Relaxed crystal structures

Rb2TlLuF6 (Fm-3m), relaxed in r2SCAN:
{"group": "Fm-3m", "cell": {"a": 9.472}, "sites": [["Rb", "8c", 0.25, 0.25, 0.25], ["Tl", "4a", 0, 0, 0], ["Lu", "4b", 0.5, 0.5, 0.5], ["F", "24e", 0.2764, 0, 0]]}

Cs2RbTlF6 (Fm-3m), relaxed in r2SCAN:
{"group": "Fm-3m", "cell": {"a": 9.607}, "sites": [["Cs", "8c", 0.25, 0.25, 0.25], ["Rb", "4a", 0, 0, 0], ["Tl", "4b", 0.5, 0.5, 0.5], ["F", "24e", 0.2746, 0, 0]]}

K2LiTlF6 (Fm-3m), relaxed in r2SCAN:
{"group": "Fm-3m", "cell": {"a": 8.348}, "sites": [["K", "8c", 0.25, 0.25, 0.25], ["Li", "4a", 0, 0, 0], ["Tl", "4b", 0.5, 0.5, 0.5], ["F", "24e", 0.2417, 0, 0]]}

K2LiTlF6 (I4/m), relaxed in r2SCAN:
{"group": "I4/m", "cell": {"a": 5.854, "c": 8.464}, "sites": [["K", "4d", 0, 0.5, 0.25], ["Li", "2a", 0, 0, 0], ["Tl", "2b", 0, 0, 0.5], ["F", "4e", 0, 0, 0.2441], ["F", "8h", 0.204, 0.2797, 0]]}

Rb3TlF6 (Fm-3m), relaxed in r2SCAN:
{"group": "Fm-3m", "cell": {"a": 9.52}, "sites": [["Rb", "8c", 0.25, 0.25, 0.25], ["Rb", "4a", 0, 0, 0], ["Tl", "4b", 0.5, 0.5, 0.5], ["F", "24e", 0.2733, 0, 0]]}
